Relaxed structures: Pnma NdScO3(100) on P-4m2 AlGaAs2(112) [zincblende (110)]

1 cell of NdScO3(100) on 1 of AlGaAs2(112), with [001] along [1-10]; the film is strained by +1.4% and +0.0% in the plane and −0.8% along its normal. The learned potential PET-MAD placed the film on the substrate, for up to three pairs of terminations. DFT then relaxed up to 6 Å on each side of the interface, with the rest of the substrate held and the rest of the film rigid, and the same atoms of each slab alone.

The interface (11 Al, 22 As, 11 Ga, 14 Nd, 42 O and 14 Sc atoms), relaxed in r2SCAN+rVV10:
114
Lattice="5.6511 0 0 0 8.0066 0 0 0 56" pbc="T T F"
As 4.044 1.961 7.477
As 4.072 5.956 7.486
Ga 5.232 3.949 8.162
Al 5.232 7.971 8.151
Ga 2.84 1.949 9.635
Al 2.84 5.964 9.61
As 1.424 3.96 9.735
As 1.417 7.957 9.721
As 4.22 1.963 11.703
Al 5.641 3.962 11.731
As 4.205 5.951 11.683
Ga 5.63 7.954 11.729
Al 2.825 1.95 13.711
As 1.413 3.95 13.709
Ga 2.825 5.953 13.711
As 1.413 7.957 13.713
As 4.238 1.955 15.711
Ga 0 3.959 15.713
As 4.238 5.963 15.715
Al 0 7.962 15.713
Ga 2.825 1.965 17.715
As 1.413 3.969 17.717
Al 2.825 5.968 17.715
As 1.413 7.968 17.713
As 4.238 1.974 19.718
Al 0 3.974 19.716
As 4.238 5.973 19.714
Ga 0 7.977 19.716
Al 2.825 1.98 21.718
As 1.413 3.979 21.716
Ga 2.825 5.983 21.718
As 1.413 7.987 21.72
As 4.247 1.973 23.711
Ga 5.645 3.987 23.718
As 4.222 5.982 23.734
Al 0 7.971 23.72
Ga 2.805 1.986 25.685
As 1.397 3.976 25.729
As 1.422 7.973 25.72
Al 2.829 5.962 25.755
Ga 5.539 0.063 27.611
Al 5.588 3.89 27.689
As 4.023 1.981 27.782
As 4.151 5.957 27.806
O 0.743 0.19 29.319
O 0.749 3.816 29.27
Sc 2.546 0.09 30.291
Sc 2.551 3.947 30.304
Nd 5.56 6.029 30.379
Nd 5.402 2 30.632
O 2.166 6.018 30.596
O 3.044 2.019 30.76
O 4.26 4.386 31.424
O 4.264 7.659 31.422
O 1.4 0.351 32.008
O 1.393 3.682 31.998
Nd 2.624 6.023 32.884
O 4.875 2.016 33.014
Sc 5.378 0.024 33.199
Sc 5.376 4.009 33.195
Nd 2.542 2.018 33.283
O 0.29 6.02 33.274
O 3.682 4.464 34.281
O 3.682 7.577 34.282
O 0.834 0.368 34.906
O 0.838 3.662 34.903
Nd 5.36 6.02 35.712
O 3.151 2.016 35.777
Sc 2.578 0.014 36.006
Sc 2.579 4.018 36.007
O 2.005 6.02 36.235
Nd 5.447 2.017 36.299
O 4.319 4.375 37.108
O 4.321 7.665 37.108
O 1.497 0.368 37.781
O 1.492 3.663 37.778
Nd 2.622 6.02 38.588
O 4.831 2.016 38.651
Sc 5.405 0.014 38.88
Sc 5.403 4.018 38.881
O 0.326 6.019 39.11
Nd 2.535 2.017 39.174
O 3.661 4.373 39.983
O 3.663 7.666 39.983
O 0.834 0.368 40.656
O 0.838 3.662 40.653
O 3.151 2.016 41.527
Nd 5.36 6.02 41.462
Sc 2.578 0.014 41.756
Sc 2.579 4.018 41.756
Nd 5.447 2.017 42.049
O 2.005 6.02 41.985
O 4.319 4.375 42.858
O 4.321 7.665 42.858
O 1.497 0.368 43.531
O 1.492 3.663 43.528
Nd 2.609 6.022 44.357
O 4.892 2.018 44.534
Sc 5.441 0.003 44.672
Sc 5.44 4.032 44.672
O 0.298 6.021 44.879
Nd 2.493 2.017 44.967
O 3.688 4.401 45.761
O 3.69 7.637 45.764
O 0.945 0.405 46.403
O 0.946 3.629 46.402
O 2.973 2.018 47.432
Nd 5.445 6.024 47.397
Sc 2.751 4.116 47.492
Sc 2.752 7.927 47.493
Nd 5.309 2.02 47.742
O 2.078 6.022 47.819
O 4.53 4.135 48.441
O 4.53 7.906 48.441

The strained slab of Pnma NdScO3(100) alone (14 Nd, 42 O and 14 Sc atoms), relaxed in r2SCAN+rVV10:
70
Lattice="5.6511 0 0 0 8.0066 0 0 0 33.6" pbc="T T F"
O 0.584 0.152 7.336
O 0.584 3.878 7.335
O 3.096 2.015 7.917
Nd 5.501 6.018 8.062
Sc 2.371 0.124 8.232
Sc 2.371 3.905 8.232
O 2.124 6.018 8.33
Nd 5.333 2.015 8.398
O 4.164 4.448 9.335
O 4.164 7.587 9.336
O 1.439 0.454 9.966
O 1.438 3.574 9.964
Nd 2.666 6.018 10.716
O 4.767 2.014 10.827
Sc 5.34 0.016 11.04
Sc 5.341 4.013 11.04
O 0.303 6.018 11.137
Nd 2.497 2.015 11.365
O 3.674 4.463 12.195
O 3.673 7.572 12.195
O 0.805 0.366 12.817
O 0.809 3.66 12.813
Nd 5.331 6.018 13.623
O 3.122 2.014 13.688
Sc 2.549 0.012 13.916
Sc 2.55 4.016 13.917
O 1.976 6.018 14.145
Nd 5.418 2.015 14.209
O 4.29 4.373 15.018
O 4.292 7.663 15.019
O 1.468 0.366 15.692
O 1.463 3.66 15.688
Nd 2.593 6.018 16.498
O 4.802 2.014 16.561
Sc 5.376 0.012 16.791
Sc 5.374 4.016 16.792
O 0.296 6.017 17.02
Nd 2.506 2.015 17.084
O 3.632 4.371 17.893
O 3.634 7.664 17.893
O 0.805 0.366 18.567
O 0.809 3.66 18.563
O 3.122 2.014 19.438
Nd 5.331 6.018 19.373
Sc 2.549 0.012 19.666
Sc 2.55 4.016 19.667
O 1.976 6.018 19.895
Nd 5.418 2.015 19.959
O 4.29 4.373 20.768
O 4.292 7.663 20.769
O 1.468 0.366 21.442
O 1.463 3.66 21.439
Nd 2.58 6.02 22.267
O 4.863 2.016 22.445
Sc 5.412 0.001 22.582
Sc 5.411 4.03 22.583
O 0.269 6.019 22.79
Nd 2.464 2.015 22.877
O 3.659 4.398 23.672
O 3.661 7.635 23.674
O 0.916 0.403 24.313
O 0.917 3.627 24.312
O 2.944 2.016 25.342
Nd 5.416 6.022 25.307
Sc 2.722 4.114 25.402
Sc 2.723 7.925 25.404
Nd 5.279 2.018 25.652
O 2.049 6.02 25.729
O 4.501 4.133 26.351
O 4.501 7.904 26.352
